Relaxed point defects in Ga2ZnSiN4 (Pmn21)

Each is one defect in a periodic cell, named by the atoms that it adds and removes. Nearby atoms may have rearranged, and its site needn't be the most stable one. Unless it was free, the lattice is the bulk crystal's, which may come from another functional.

C in place of one N atom (CGa16N31Si8Zn8, charge +1, atomic moments summing to 1.4 μB), loosely relaxed in r2SCAN:
64
Lattice="6.3091 5.3703 -5.1044 6.3091 -5.3703 -5.1044 -6.3091 5.3703 -5.1044" pbc="T T T"
N 6.309 4.631 -13.278
Ga 4.726 3.628 -12.759
Ga 7.891 3.628 -12.759
N 6.309 1.04 -11.016
N 1.734 3.61 -10.808
N 4.568 3.617 -10.814
N 8.05 3.617 -10.814
N 1.739 8.989 -10.821
N 3.161 0.733 -10.733
N 9.458 0.733 -10.733
N 3.15 6.105 -10.725
Ga 1.586 1.752 -10.221
Ga 4.718 1.775 -10.205
Ga 7.9 1.775 -10.206
Si 3.157 4.441 -10.21
Zn 6.309 4.509 -10.219
Ga 1.588 7.151 -10.211
N 3.165 -1.013 -8.471
N 9.453 -1.014 -8.472
N 3.158 4.353 -8.465
N -1.425 1.72 -8.274
N 1.423 1.72 -8.274
N 4.89 1.762 -8.262
N 7.727 1.762 -8.262
N -1.436 7.167 -8.269
N 1.436 7.168 -8.269
N 6.309 -0.73 -8.172
C -0.001 4.642 -8.162
N 6.309 4.642 -8.184
Ga 4.739 -1.771 -7.67
Ga 7.879 -1.771 -7.669
Zn 3.173 0.844 -7.657
Zn 9.445 0.843 -7.658
Si -0.001 0.915 -7.653
Si 6.309 0.939 -7.657
Ga -1.622 3.528 -7.656
Ga 1.623 3.528 -7.655
Ga 4.748 3.6 -7.653
Ga 7.87 3.6 -7.653
Zn 3.151 6.236 -7.663
Si 0.001 6.417 -7.651
N 6.309 -4.354 -5.917
N -0.001 1.018 -5.915
N 6.309 1.018 -5.905
N 4.573 -1.761 -5.704
N -1.737 3.608 -5.716
N 1.737 3.607 -5.717
N 4.57 3.618 -5.716
N 3.158 0.735 -5.62
Zn 6.308 -0.88 -5.191
Ga 4.723 -3.619 -5.115
Si 3.152 -0.929 -5.104
Ga -1.581 1.759 -5.101
Ga 1.58 1.759 -5.101
Ga 4.721 1.78 -5.107
Si -3.155 4.441 -5.108
Si 3.155 4.441 -5.108
Zn 0 4.518 -5.118
Zn 6.309 4.51 -5.107
N 3.15 -1.017 -3.359
N -1.418 1.756 -3.159
N 1.418 1.757 -3.159
Si 0.001 0.94 -2.553
Zn 3.158 0.865 -2.558

C in place of one N atom (CGa16N31Si8Zn8, charge +3, atomic moments summing to 1.4 μB), loosely relaxed in r2SCAN:
64
Lattice="6.3091 5.3703 -5.1044 6.3091 -5.3703 -5.1044 -6.3091 5.3703 -5.1044" pbc="T T T"
N 6.3 4.536 -13.273
Ga 4.685 3.536 -12.729
Ga 7.922 3.545 -12.733
N 6.311 1.029 -11.005
N 1.732 3.631 -10.838
N 4.569 3.599 -10.805
N 8.054 3.598 -10.807
N 1.737 8.975 -10.802
N 3.145 0.732 -10.7
N 9.483 0.736 -10.684
N 3.16 6.093 -10.722
Ga 1.577 1.775 -10.376
Ga 4.726 1.761 -10.201
Ga 7.895 1.764 -10.201
Si 3.159 4.415 -10.199
Zn 6.313 4.412 -10.151
Ga 1.572 7.144 -10.19
N 3.149 -1.018 -8.458
N 9.465 -1.02 -8.453
C 0.668 2.074 -8.492
N 3.149 4.329 -8.457
N -0.721 2.006 -8.444
N 4.889 1.764 -8.264
N 7.711 1.764 -8.266
N -1.436 7.118 -8.257
N 1.44 7.122 -8.254
N 6.304 -0.728 -8.175
N 6.31 4.601 -8.168
N -0.002 4.727 -8.19
Ga 4.761 -1.791 -7.669
Ga 7.846 -1.798 -7.683
Zn 3.16 6.225 -7.653
Zn 3.4 0.71 -7.566
Zn 9.177 0.696 -7.558
Si 6.301 0.939 -7.647
Ga 4.739 3.595 -7.634
Ga 7.881 3.593 -7.634
Ga -1.536 3.747 -7.619
Ga 1.556 3.765 -7.612
Si 0.004 6.36 -7.64
Si -0.028 0.665 -7.454
N 6.31 -4.402 -5.968
N 6.308 1.032 -5.912
N -0.012 0.95 -5.819
N 4.59 -1.749 -5.718
N -1.732 3.603 -5.713
N 1.734 3.608 -5.703
N 4.572 3.605 -5.698
N 3.148 0.718 -5.615
Ga 4.75 -3.598 -5.255
Si 3.157 -0.965 -5.095
Zn 6.314 -0.826 -5.122
Ga -1.614 1.776 -5.083
Ga 1.605 1.768 -5.093
Ga 4.734 1.772 -5.09
Si -3.168 4.425 -5.101
Si 3.172 4.427 -5.094
Zn -0.002 4.531 -5.097
Zn 6.31 4.487 -5.132
N 3.17 -1.066 -3.354
N -1.426 1.741 -3.163
N 1.425 1.736 -3.17
Zn 3.15 0.837 -2.562
Si 0.001 0.897 -2.596

C in place of one N atom (CGa16N31Si8Zn8, atomic moments summing to 0.7 μB), loosely relaxed in r2SCAN:
64
Lattice="6.3091 5.3703 -5.1044 6.3091 -5.3703 -5.1044 -6.3091 5.3703 -5.1044" pbc="T T T"
N 6.27 4.596 -13.266
Ga 4.711 3.576 -12.751
Ga 7.861 3.599 -12.766
N 6.307 1.024 -11.022
N 3.172 0.715 -10.768
N 1.731 3.617 -10.829
N 4.558 3.605 -10.81
N 8.04 3.61 -10.822
N 1.729 8.983 -10.817
N 9.462 0.734 -10.719
N 3.141 6.103 -10.733
Ga 1.604 1.75 -10.234
Ga 4.717 1.762 -10.222
Ga 7.891 1.767 -10.214
Si 3.144 4.436 -10.206
Zn 6.298 4.492 -10.205
Ga 1.575 7.138 -10.212
N 3.139 -1.01 -8.474
N 9.458 -1.017 -8.458
N 3.164 4.388 -8.464
N -1.42 1.758 -8.267
C 1.395 1.773 -8.284
N 4.89 1.769 -8.274
N 7.723 1.762 -8.267
N -1.429 7.114 -8.274
N 1.413 7.129 -8.268
N 6.297 -0.723 -8.175
N 0 4.641 -8.173
N 6.307 4.64 -8.173
Ga 4.735 -1.765 -7.659
Ga 7.869 -1.766 -7.664
Zn 3.205 0.842 -7.658
Si 6.307 0.941 -7.658
Zn 9.452 0.855 -7.662
Ga -1.567 3.604 -7.659
Ga 4.733 3.617 -7.661
Ga 7.874 3.605 -7.658
Zn 3.15 6.24 -7.656
Si -0.004 6.309 -7.661
Si -0.041 0.883 -7.622
Ga 1.593 3.615 -7.635
N 6.304 -4.355 -5.928
N -0.034 0.989 -5.881
N 6.299 1.021 -5.917
N 4.566 -1.754 -5.715
N -1.741 3.604 -5.712
N 1.727 3.63 -5.685
N 4.561 3.613 -5.713
N 3.136 0.734 -5.632
Ga 4.729 -3.603 -5.113
Si 3.145 -0.942 -5.109
Zn 6.311 -0.863 -5.109
Ga -1.604 1.763 -5.097
Ga 1.557 1.775 -5.119
Ga 4.717 1.772 -5.11
Si -3.158 4.432 -5.121
Si 3.15 4.438 -5.094
Zn -0.01 4.517 -5.113
Zn 6.301 4.517 -5.105
N 3.151 -1.029 -3.369
N -1.429 1.768 -3.158
N 1.408 1.761 -3.17
Si -0.008 0.94 -2.561
Zn 3.142 0.854 -2.585

C in place of one N atom (CGa16N31Si8Zn8, charge +2, atomic moments summing to 0.7 μB), loosely relaxed in r2SCAN:
64
Lattice="6.3091 5.3703 -5.1044 6.3091 -5.3703 -5.1044 -6.3091 5.3703 -5.1044" pbc="T T T"
N 6.289 4.515 -13.249
Ga 4.691 3.543 -12.736
Ga 7.908 3.55 -12.738
N 6.308 1.034 -11.008
N 1.738 3.653 -10.863
N 4.565 3.598 -10.805
N 8.056 3.597 -10.806
N 1.733 8.977 -10.803
N 3.132 0.74 -10.696
N 9.497 0.747 -10.677
N 3.159 6.104 -10.73
Ga 1.564 1.816 -10.32
Ga 4.717 1.763 -10.205
Ga 7.899 1.763 -10.205
Si 3.158 4.425 -10.212
Zn 6.309 4.415 -10.15
Ga 1.572 7.145 -10.191
N 3.148 -1.024 -8.462
N 9.463 -1.019 -8.466
N 3.152 4.347 -8.467
N -0.75 1.967 -8.41
C 0.763 1.983 -8.433
N 4.874 1.762 -8.263
N 7.705 1.765 -8.267
N -1.446 7.114 -8.258
N 1.437 7.119 -8.254
N 6.299 -0.725 -8.186
N 6.311 4.607 -8.159
N -0.003 4.725 -8.193
Ga 4.755 -1.789 -7.665
Ga 7.85 -1.792 -7.69
Si 6.291 0.938 -7.651
Ga 1.547 3.725 -7.665
Zn 3.341 0.725 -7.582
Zn 9.196 0.705 -7.571
Ga 4.734 3.601 -7.64
Ga 7.883 3.596 -7.634
Ga -1.515 3.693 -7.647
Zn 3.163 6.23 -7.644
Si -0.003 6.352 -7.645
Si 0.014 0.684 -7.462
N 6.317 -4.389 -5.959
N 6.304 1.034 -5.915
N -0.017 0.934 -5.796
N 4.588 -1.743 -5.723
N -1.736 3.604 -5.722
N 1.738 3.611 -5.726
N 4.574 3.608 -5.702
N 3.145 0.719 -5.616
Ga 4.779 -3.582 -5.189
Si 3.159 -0.963 -5.097
Zn 6.318 -0.833 -5.119
Ga -1.601 1.77 -5.089
Ga 1.59 1.767 -5.102
Ga 4.726 1.772 -5.092
Si -3.168 4.429 -5.105
Si 3.17 4.431 -5.106
Zn -0.002 4.526 -5.114
Zn 6.31 4.503 -5.107
N 3.176 -1.07 -3.353
N -1.425 1.746 -3.161
N 1.425 1.74 -3.172
Zn 3.145 0.834 -2.554
Si 0.002 0.908 -2.586

C in place of one N atom (CGa40N79Si20Zn20, charge -1), relaxed in r2SCAN:
160
Lattice="12.6183 0 0 6.3091 -5.3703 -10.2087 6.3091 10.7406 -5.1044" pbc="T T T"
N 15.783 4.333 -13.579
N 22.07 4.343 -13.572
N 11.193 1.747 -13.371
N 14.032 1.763 -13.368
N 17.509 1.754 -13.369
N 20.341 1.757 -13.375
N 12.585 4.614 -13.268
N 18.927 4.642 -13.281
Si 12.616 0.941 -12.762
Zn 15.767 0.866 -12.771
Si 18.926 0.936 -12.762
Zn 22.075 0.858 -12.772
Ga 11.036 3.593 -12.762
Ga 14.182 3.625 -12.771
Ga 17.354 3.605 -12.767
Ga 20.49 3.601 -12.765
Zn 22.074 6.225 -12.766
Si 12.622 6.307 -12.755
Zn 15.751 6.253 -12.773
Si 18.929 6.314 -12.765
N 12.618 1.021 -11.017
N 18.929 1.015 -11.019
N 12.591 6.367 -10.991
N 18.928 6.39 -11.018
N 10.885 -1.756 -10.819
N 14.357 -1.756 -10.818
N 17.196 -1.76 -10.817
N 8.058 -1.745 -10.848
N 10.871 3.608 -10.813
N 14.358 3.614 -10.819
N 17.194 3.61 -10.817
N 20.659 3.611 -10.819
N 9.466 0.739 -10.737
N 15.775 0.729 -10.728
N 9.452 6.098 -10.721
N 15.788 6.094 -10.701
Ga 7.899 -3.602 -10.175
Ga 11.023 -3.61 -10.211
Ga 14.207 -3.604 -10.213
Ga 17.36 -3.61 -10.199
Si 9.462 -0.933 -10.211
Zn 12.616 -0.862 -10.213
Si 15.779 -0.941 -10.209
Zn 18.948 -0.875 -10.205
Ga 11.031 1.768 -10.21
Ga 14.206 1.771 -10.217
Ga 17.346 1.767 -10.213
Ga 20.512 1.765 -10.212
Si 9.458 4.431 -10.207
Si 15.776 4.432 -10.205
Zn 12.614 4.506 -10.217
Zn 18.926 4.513 -10.218
Ga 11.028 7.135 -10.208
Ga 14.198 7.139 -10.249
Ga 17.34 7.14 -10.213
Ga 20.509 7.141 -10.213
N 9.475 -0.972 -8.47
N 15.777 -1.017 -8.467
N 15.771 4.35 -8.46
N 9.461 4.354 -8.462
C 7.768 -3.613 -8.255
N 11.218 -3.609 -8.271
N 14.04 -3.611 -8.267
N 17.473 -3.628 -8.253
N 7.723 1.771 -8.267
N 11.205 1.767 -8.266
N 14.038 1.759 -8.27
N 17.506 1.772 -8.267
N 11.195 7.129 -8.259
N 14.033 7.131 -8.277
N 17.511 7.136 -8.262
N 20.345 7.133 -8.264
N 6.302 -0.704 -8.173
N 12.62 -0.728 -8.175
N 12.618 4.641 -8.17
N 18.926 4.648 -8.175
Ga 7.883 -1.791 -7.667
Ga 11.033 -1.766 -7.67
Ga 14.192 -1.767 -7.664
Ga 17.374 -1.777 -7.666
Si 6.304 0.948 -7.657
Zn 9.46 0.871 -7.665
Si 12.619 0.939 -7.66
Zn 15.776 0.859 -7.67
Ga 7.875 3.608 -7.659
Ga 11.049 3.608 -7.661
Ga 14.187 3.603 -7.663
Ga 17.357 3.609 -7.661
Zn 9.46 6.233 -7.662
Zn 15.768 6.237 -7.678
Si 12.62 6.314 -7.66
Si 18.926 6.317 -7.655
Ga 7.88 8.981 -7.659
Ga 11.049 8.976 -7.659
Ga 14.19 8.972 -7.672
Ga 17.362 8.981 -7.655
N 6.308 1.028 -5.913
N 12.619 1.02 -5.918
N 6.309 6.391 -5.911
N 12.619 6.388 -5.914
N 4.573 -1.759 -5.715
N 10.879 -1.756 -5.717
N 14.354 -1.757 -5.719
N 8.042 -1.734 -5.69
N 8.044 3.616 -5.713
N 10.88 3.616 -5.716
N 14.355 3.612 -5.719
N 17.192 3.616 -5.717
N 8.047 8.985 -5.716
N 10.889 8.976 -5.716
N 14.355 8.982 -5.721
N 17.194 8.985 -5.711
N 9.466 0.739 -5.621
N 15.774 0.73 -5.628
N 9.46 6.103 -5.62
N 15.772 6.101 -5.629
Zn 6.31 -0.86 -5.117
Si 9.462 -0.934 -5.101
Zn 12.614 -0.863 -5.12
Si 15.776 -0.942 -5.11
Ga 4.725 1.771 -5.11
Ga 7.893 1.768 -5.108
Ga 11.035 1.77 -5.111
Ga 14.202 1.766 -5.114
Si 9.463 4.434 -5.104
Si 15.773 4.432 -5.11
Zn 6.307 4.513 -5.109
Zn 12.618 4.511 -5.114
Ga 7.891 7.147 -5.104
Ga 11.034 7.139 -5.106
Ga 14.202 7.14 -5.113
Ga 17.341 7.142 -5.107
Si 9.471 9.807 -5.109
Si 15.772 9.802 -5.107
Zn 6.315 9.903 -5.099
Zn 12.621 9.884 -5.118
N 3.156 -1.022 -3.368
N 9.471 -1.01 -3.354
N 9.464 4.354 -3.361
N 15.775 4.354 -3.37
N 4.895 1.763 -3.168
N 7.729 1.761 -3.163
N 11.199 1.764 -3.171
N 14.036 1.76 -3.176
N 6.308 -0.725 -3.07
N 12.62 -0.729 -3.082
N 6.311 4.64 -3.07
N 12.617 4.64 -3.076
Zn 3.154 0.858 -2.568
Si 6.31 0.942 -2.552
Zn 9.468 0.864 -2.556
Si 12.618 0.942 -2.561
Ga 4.736 3.604 -2.554
Ga 7.88 3.604 -2.554
Ga 11.05 3.603 -2.552
Ga 14.192 3.602 -2.559
N 6.313 1.024 -0.811
N 12.617 1.019 -0.832
N 3.171 0.718 -0.558
N 9.466 0.729 -0.518
